Relaxed crystal structures

Co2MnSi (Pm-3m), relaxed in PBE:
{"group": "Pm-3m", "cell": {"a": 5.642}, "sites": [["Mn", "1a", 0, 0, 0], ["Mn", "3d", 0.5, 0, 0], ["Si", "1b", 0.5, 0.5, 0.5], ["Si", "3c", 0, 0.5, 0.5], ["Co", "8g", 0.2579, 0.2579, 0.2579]]}

Mn3Co3Si2 (Im-3m), relaxed in PBE:
{"group": "Im-3m", "cell": {"a": 7.113}, "sites": [["Si", "8c", 0.25, 0.25, 0.25], ["Co", "12d", 0.25, 0, 0.5], ["Mn", "12e", 0.2616, 0, 0]]}

Mn3Fe3Si2 (Im-3m), relaxed in PBE:
{"group": "Im-3m", "cell": {"a": 7.158}, "sites": [["Si", "8c", 0.25, 0.25, 0.25], ["Fe", "12d", 0.25, 0, 0.5], ["Mn", "12e", 0.2517, 0, 0]]}

Mn3Fe3Si2 (I213), relaxed in PBE:
{"group": "I2_13", "cell": {"a": 7.165}, "sites": [["Si", "8a", 0.0019, 0.0019, 0.0019], ["Mn", "12b", 0.252, 0, 0.25], ["Fe", "12b", 0.7486, 0, 0.25]]}

Fe2MnSi (P4/mmm), relaxed in PBE:
{"group": "P4/mmm", "cell": {"a": 3.56, "c": 3.606}, "sites": [["Si", "1a", 0, 0, 0], ["Mn", "1c", 0.5, 0.5, 0], ["Fe", "2e", 0, 0.5, 0.5]]}

Mn6Fe6Si5 (I4/mmm), relaxed in PBE:
{"group": "I4/mmm", "cell": {"a": 7.583, "c": 7.101}, "sites": [["Mn", "4d", 0, 0.5, 0.25], ["Mn", "8i", 0.2627, 0, 0], ["Fe", "4e", 0, 0, 0.1976], ["Fe", "8j", 0.2229, 0.5, 0], ["Si", "2b", 0, 0, 0.5], ["Si", "8f", 0.25, 0.25, 0.25]]}

Mn5Co7Si4 (P-43m), relaxed in PBE:
{"group": "P-43m", "cell": {"a": 5.627}, "sites": [["Mn", "1a", 0, 0, 0], ["Co", "1b", 0.5, 0.5, 0.5], ["Co", "3c", 0, 0.5, 0.5], ["Co", "3d", 0.5, 0, 0], ["Mn", "4e", 0.249, 0.249, 0.249], ["Si", "4e", 0.7483, 0.7483, 0.7483]]}
